Relaxed structures from a DFT study of interstitial H in amorphous In-Ga-Zn oxide (In:Ga:Zn = 10:1:1)

They can include metastable forms and reference structures, such as a clean host or a free molecule. Learned potentials proposed many of the starting structures, and made any amorphous part.

A periodic cell (Ga6In60O105Zn6), relaxed in r2SCAN:
177
Lattice="13.2396 0 0 0 13.2396 0 0 0 13.2396" pbc="T T T"
O 12.757 6.093 0.018
In 11.829 10.64 0.009
O 4.963 7.857 0.394
In 6.22 9.707 0.429
Zn 9.09 12.179 0.37
O 1.059 3.423 0.534
In 8.405 3.575 0.539
In 0.824 7.918 0.548
O 9.379 1.703 0.601
In 2.149 11.406 0.632
O 7.075 11.739 0.669
O 11.401 12.566 0.673
O 8.013 5.832 0.93
O 5.934 1.026 0.987
O 3.474 2.758 1.033
In 6.008 6.049 1.039
O 2.487 6.694 1.096
O 1.591 0.336 1.169
In 11.1 5.539 1.271
In 9.427 8.525 1.279
O 3.932 12.227 1.333
O 6.421 3.777 1.446
O 2.272 9.412 1.466
O 0.234 11.049 1.521
In 3.177 4.773 1.63
O 7.48 8.722 1.724
O 12.022 1.73 1.77
In 12.954 13.05 2.09
O 9.631 4.005 2.277
In 3.782 8.123 2.348
O 5.098 9.985 2.311
In 0.157 3.255 2.373
O 10.676 9.749 2.445
O 9.118 12.677 2.44
In 7.085 13.221 2.378
In 3.067 1.319 2.453
O 13.23 7.851 2.528
In 9.907 1.81 2.608
O 10.208 6.933 2.609
O 4.735 5.947 2.724
O 12.253 4.842 3.007
Ga 6.403 3.037 3.143
Ga 4.343 11.567 3.051
O 1.819 4.719 3.208
In 1.007 9.742 3.18
O 7.781 1.804 3.316
In 8.732 5.551 3.378
Zn 6.562 9.029 3.398
O 1.371 2.074 3.618
O 4.777 2.341 3.599
In 9.526 10.989 3.592
In 11.512 8.272 3.734
In 0.865 6.471 3.95
O 2.837 10.722 3.949
O 3.398 13.173 3.867
O 5.872 12.403 3.956
O 7.605 7.135 4.077
O 2.254 8.053 4.07
O 0.18 12.773 4.102
O 4.957 8.199 4.234
O 6.961 4.409 4.332
O 10.836 1.595 4.413
O 7.833 10.084 4.448
In 5.662 6.242 4.689
O 12.818 9.801 4.653
In 4.929 0.92 5.092
In 1.896 3.619 5.054
O 12.241 6.729 5.058
In 12.818 1.232 5.184
In 11.629 4.703 5.169
O 9.578 4.839 5.244
O 10.447 11.791 5.244
In 2.011 12.303 5.218
O 10.308 8.847 5.375
In 3.472 9.232 5.399
O 13.048 3.266 5.576
In 9.796 0.446 5.769
O 1.408 5.535 5.839
In 8.355 8.182 5.762
In 6.947 11.307 5.938
O 7.823 13.137 5.944
In 8.022 3.632 6.043
O 4.383 5.131 6.005
O 3.127 2.487 6.222
O 5.125 10.339 6.288
In 11.524 10.374 6.268
O 6.204 2.26 6.423
O 6.511 7.152 6.489
O 3.784 13.135 6.475
O 0.934 0.285 6.63
O 2.413 10.721 6.663
Zn 11.584 7.457 6.787
O 11.567 0.651 6.977
O 9.106 2.12 6.986
In 2.911 6.218 7.013
O 3.697 8.06 7.173
O 7.672 9.697 7.17
In 4.706 3.475 7.266
O 11.52 5.477 7.468
O 9.611 7.537 7.53
O 12.645 9.008 7.463
In 5.691 8.778 7.674
In 7.322 0.871 7.78
In 2.537 1.071 7.834
In 4.184 11.572 7.813
O 7.878 4.683 7.923
Zn 1.206 9.893 7.853
Zn 6.503 6.069 8.067
O 6.278 12.282 8.105
Ga 12.897 13.174 8.108
O 10.56 10.689 8.338
In 9.623 5.678 8.426
In 10.529 1.88 8.601
In 13.064 4.87 8.696
In 8.975 9.199 8.738
O 0.133 11.426 8.697
O 1.858 5.56 8.788
O 3.573 2.591 8.87
O 12.439 2.913 8.906
O 5.109 4.916 8.851
O 8.92 0.375 9.133
O 7.026 7.802 9.073
O 3.568 12.967 9.248
O 0.963 0.737 9.263
O 4.929 10.096 9.267
O 6.558 2.037 9.39
O 2.046 9.273 9.463
In 12.106 9.622 9.511
O 11.697 0.389 9.634
O 12.914 7.682 9.922
In 10.199 12.124 10.034
O 9.552 2.97 10.135
In 6.41 11.406 10.081
In 3.121 4.213 10.204
In 1.707 7.379 10.236
O 8.372 10.722 10.191
In 4.673 1.204 10.253
In 6.526 3.948 10.259
Ga 13.144 1.901 10.396
O 10.316 8.666 10.371
O 9.884 5.797 10.456
O 12.345 5.131 10.68
In 0.654 12.193 10.667
O 4.155 7.578 10.854
In 6.143 7.604 10.91
In 8.165 1.284 10.971
O 1.458 3.002 10.998
In 3.438 9.767 10.982
Ga 10.715 4.074 11.1
O 11.984 11.142 11.074
O 6.336 13.214 11.141
O 4.717 3.25 11.189
O 6.91 5.694 11.265
O 2.228 5.667 11.485
In 11.659 7.215 11.518
Zn 9.059 9.526 11.621
O 11.925 2.719 11.726
O 2.146 11.294 11.8
O 9.578 13.165 11.844
O 0.243 0.634 11.886
O 5.204 10.64 11.975
O 7.285 2.881 12.065
O 2.187 8.271 12.149
O 3.843 0.888 12.189
In 0.471 4.553 12.181
In 8.669 6.287 12.169
O 7.573 8.371 12.163
Ga 3.492 6.871 12.612
O 12.559 8.826 12.708
In 1.941 1.68 12.76
O 10.054 4.558 12.796
In 11.231 1.131 12.884
In 5.302 12.679 12.989
O 10.235 7.271 13.073
In 5.274 2.731 13.165
O 4.436 5.225 13.153
O 9.711 10.308 13.215
